Relaxed structures: NbOBrI2

The amount of Sn in NbOBrI2 was varied, by putting it in place of one Nb atom in cells of 30 and 20 atoms. In each cell the atoms and the lattice relaxed.

NbOBrI2 (C2), relaxed in rVV10:
{"group": "C2", "cell": {"a": 14.263, "b": 3.908, "c": 12.164, "beta": 118.3}, "sites": [["Br", "4c", 0.0999, 0.0557, 0.9518], ["I", "4c", 0.1069, 0.0501, 0.4035], ["I", "4c", 0.1709, 0.5507, 0.7224], ["Nb", "4c", 0.1162, 0.0209, 0.1872], ["O", "4c", 0.1094, 0.5453, 0.1776]]}

NbOBrI2 (C2), relaxed in r2SCAN+rVV10:
{"group": "C2", "cell": {"a": 14.351, "b": 3.897, "c": 12.161, "beta": 118.9}, "sites": [["Br", "4c", 0.097, 0.0605, 0.9528], ["I", "4c", 0.106, 0.0523, 0.3983], ["I", "4c", 0.1743, 0.5532, 0.7234], ["Nb", "4c", 0.116, 0.0101, 0.1857], ["O", "4c", 0.109, 0.5466, 0.1755]]}

NbOBrI2 (C2), relaxed in HSE06+D3(BJ):
{"group": "C2", "cell": {"a": 13.98, "b": 3.882, "c": 11.912, "beta": 118.75}, "sites": [["Br", "4c", 0.0996, 0.063, 0.9527], ["I", "4c", 0.1072, 0.0534, 0.4024], ["I", "4c", 0.1705, 0.5545, 0.7212], ["Nb", "4c", 0.1165, 0.0047, 0.1871], ["O", "4c", 0.1094, 0.5471, 0.1769]]}

Sn substituting for Nb in NbOBrI2 (C2), 16.7% Sn, spin-polarized, relaxed in r2SCAN+D3(BJ):
30
Lattice="7.2306 -5.8192 0.1195 7.2322 5.8216 0.1478 -6.1634 0.0242 10.6437" pbc="T T T"
Br 5.527 -1.694 0.562
Br 5.527 2.103 0.572
Br 12.772 0.2 0.732
O 7.71 -3.577 1.987
Sn 0.526 0.194 1.991
O 7.704 0.196 2.004
O 7.712 3.968 2.007
Nb 7.731 -1.746 2.101
Nb 7.732 2.137 2.11
I 2.995 -3.732 3.037
I 3.069 0.194 3.101
I 10.226 -1.7 3.175
I -0.96 0.188 4.334
I 6.272 -1.717 4.378
I 6.273 2.098 4.388
I 2.007 -1.734 6.55
I 2.006 2.154 6.557
I 9.231 0.21 6.691
I -1.897 -1.734 7.715
I 5.329 -3.67 7.846
I 5.313 0.209 7.918
Nb 0.554 -1.884 8.772
Nb 0.552 1.995 8.778
O 0.584 -3.696 8.888
Nb 7.78 0.058 8.916
O 0.58 0.185 8.868
O 0.584 4.067 8.904
Br -4.467 0.221 10.178
Br 2.758 -1.676 10.289
Br 2.76 2.129 10.299

Sn substituting for Nb in NbOBrI2 (C2), 16.7% Sn, spin-polarized, relaxed in rVV10:
30
Lattice="7.1147 -5.8823 0.1334 7.1177 5.8865 0.1625 -6.0439 0.0244 10.6282" pbc="T T T"
Br 5.378 -1.707 0.575
Br 5.378 2.124 0.586
Br 12.501 0.205 0.75
O 7.575 -3.605 2.03
Sn 0.513 0.195 2.045
O 7.58 4.001 2.05
Nb 7.613 -1.76 2.14
O 7.574 0.198 2.051
Nb 7.616 2.155 2.149
I 3.026 -3.772 3.064
I 3.116 0.195 3.147
I 10.141 -1.72 3.217
I -0.98 0.189 4.448
I 6.158 -1.733 4.467
I 6.16 2.119 4.477
I 2.005 -1.75 6.474
I 2.004 2.179 6.48
I 9.11 0.215 6.614
I -1.921 -1.754 7.681
I 5.19 -3.709 7.826
I 5.182 0.213 7.897
O 0.599 -3.74 8.848
Nb 0.567 -1.897 8.752
O 0.593 0.184 8.829
Nb 0.565 2.025 8.758
Nb 7.689 0.067 8.905
O 0.603 4.108 8.863
Br -4.313 0.222 10.149
Br 2.8 -1.694 10.283
Br 2.802 2.15 10.292

Sn substituting for Nb in NbOBrI2 (C2), 16.7% Sn, spin-polarized, relaxed in r2SCAN+rVV10:
30
Lattice="7.1701 -5.8117 0.1188 7.1727 5.8154 0.1462 -6.1132 0.0229 10.6047" pbc="T T T"
Br 5.461 -1.691 0.56
Br 5.461 2.101 0.57
Br 12.645 0.202 0.725
O 7.64 -3.574 1.978
Sn 0.518 0.194 1.988
O 7.635 0.196 1.995
O 7.642 3.967 1.997
Nb 7.664 -1.744 2.098
Nb 7.666 2.135 2.107
I 2.986 -3.725 3.039
I 3.061 0.193 3.1
I 10.157 -1.699 3.176
I -0.958 0.188 4.339
I 6.219 -1.715 4.383
I 6.22 2.098 4.392
I 1.992 -1.733 6.507
I 1.992 2.149 6.513
I 9.157 0.209 6.642
I -1.9 -1.733 7.677
I 5.267 -3.668 7.806
I 5.252 0.208 7.872
Nb 0.552 -1.879 8.738
Nb 0.551 1.995 8.743
O 0.579 0.182 8.835
O 0.583 -3.695 8.854
Nb 7.718 0.061 8.876
O 0.584 4.059 8.869
Br -4.413 0.219 10.14
Br 2.755 -1.676 10.252
Br 2.757 2.126 10.261

Sn substituting for Nb in NbOBrI2 (C2), 16.7% Sn, spin-polarized, relaxed in HSE06+D3(BJ):
30
Lattice="7.0025 -5.7748 0.1115 7.0017 5.7744 0.1412 -5.9744 0.027 10.4152" pbc="T T T"
Br 5.293 -1.681 0.546
Br 5.292 2.092 0.557
Br 12.314 0.2 0.702
O 7.456 -3.542 1.95
Sn 0.503 0.195 1.972
O 7.446 0.196 1.959
O 7.456 3.933 1.97
Nb 7.486 -1.731 2.065
Nb 7.487 2.121 2.074
I 2.959 -3.7 3.001
I 9.96 -1.682 3.132
I 3.026 0.196 3.065
I 6.074 -1.7 4.348
I -0.947 0.188 4.309
I 6.074 2.08 4.357
I 1.943 -1.72 6.346
I 1.942 2.14 6.353
I 8.941 0.21 6.472
I -1.897 -1.72 7.516
I 5.101 -3.644 7.638
I 5.087 0.207 7.7
Nb 0.532 -1.883 8.567
Nb 0.529 1.966 8.572
O 0.568 -3.669 8.684
Nb 7.531 0.043 8.693
O 0.563 0.181 8.667
O 0.567 4.033 8.698
Br -4.283 0.225 9.956
Br 2.723 -1.661 10.06
Br 2.724 2.12 10.07

Sn substituting for Nb in NbOBrI2 (C2), 25% Sn, relaxed in r2SCAN+D3(BJ):
20
Lattice="-7.2917 1.9337 -0.1472 0 7.7357 0.0144 -1.1022 -1.9529 -10.8217" pbc="T T T"
Br -2.824 2.114 -10.392
Br -2.799 5.978 -10.348
O -7.912 2.188 -9.093
O -7.911 5.895 -9.083
Nb -7.893 4.041 -9.035
Sn -7.864 7.909 -8.968
I -5.309 0.171 -7.854
I -5.374 4.042 -7.93
I -2.043 2.102 -6.55
I -2.059 5.974 -6.444
I -6.342 2.114 -4.35
I -6.365 5.982 -4.377
I -2.986 4.05 -3.064
I -2.993 7.912 -2.998
Nb -0.53 0.043 -1.994
Nb -0.536 3.911 -2.01
O -0.504 2.094 -1.893
O -0.497 5.96 -1.883
Br -5.601 5.998 -0.652
Br -5.597 2.132 -0.62

Sn substituting for Nb in NbOBrI2 (C2), 25% Sn, relaxed in rVV10:
20
Lattice="-7.168 1.9583 -0.1637 -0.0015 7.8286 0.0158 -1.1083 -1.9782 -10.8172" pbc="T T T"
Br -2.865 2.14 -10.389
Br -2.846 6.047 -10.357
O -7.817 2.223 -9.078
O -7.814 5.958 -9.068
Nb -7.78 4.09 -9.011
Sn -7.759 8.005 -8.921
I -5.228 4.091 -7.915
I -5.145 0.171 -7.83
I -2.039 2.127 -6.463
I -2.086 6.046 -6.33
I -6.225 2.142 -4.458
I -6.247 6.056 -4.47
I -3.015 4.097 -3.09
I -3.018 8.007 -3.03
Nb -0.509 0.044 -2.017
Nb -0.524 3.958 -2.024
O -0.493 2.114 -1.937
O -0.484 6.028 -1.928
Br -5.44 2.16 -0.653
Br -5.444 6.07 -0.674

Sn substituting for Nb in NbOBrI2 (C2), 25% Sn, relaxed in r2SCAN+rVV10:
20
Lattice="-7.2291 1.9319 -0.1459 -0.0004 7.7269 0.0139 -1.0914 -1.95 -10.781" pbc="T T T"
Br -2.82 2.112 -10.352
Br -2.795 5.971 -10.311
O -7.849 2.186 -9.06
O -7.847 5.891 -9.05
Nb -7.827 4.037 -8.996
Sn -7.8 7.902 -8.928
I -5.31 4.039 -7.887
I -5.244 0.171 -7.814
I -2.022 2.101 -6.503
I -2.044 5.968 -6.399
I -6.284 2.111 -4.355
I -6.306 5.975 -4.378
I -2.978 4.045 -3.063
I -2.985 7.902 -3.002
Nb -0.522 0.047 -1.991
Nb -0.528 3.91 -2.005
O -0.496 2.09 -1.887
O -0.489 5.952 -1.878
Br -5.53 2.13 -0.617
Br -5.532 5.991 -0.648

Sn substituting for Nb in NbOBrI2 (C2), 25% Sn, relaxed in HSE06+D3(BJ):
20
Lattice="-7.0462 1.9199 -0.1349 0.0001 7.6813 0.0188 -1.0536 -1.9458 -10.5814" pbc="T T T"
Br -2.781 2.101 -10.158
Br -2.753 5.934 -10.122
O -7.646 2.172 -8.874
O -7.643 5.847 -8.861
Nb -7.618 4.009 -8.803
Sn -7.595 7.85 -8.727
I -5.124 4.008 -7.701
I -5.06 0.168 -7.637
I -1.96 2.082 -6.329
I -1.995 5.927 -6.227
I -6.121 2.104 -4.317
I -6.139 5.94 -4.329
I -2.94 4.021 -3.028
I -2.948 7.86 -2.968
Nb -0.508 0.021 -1.971
Nb -0.513 3.861 -1.974
O -0.478 2.075 -1.857
O -0.471 5.914 -1.849
Br -5.356 2.121 -0.605
Br -5.349 5.959 -0.629
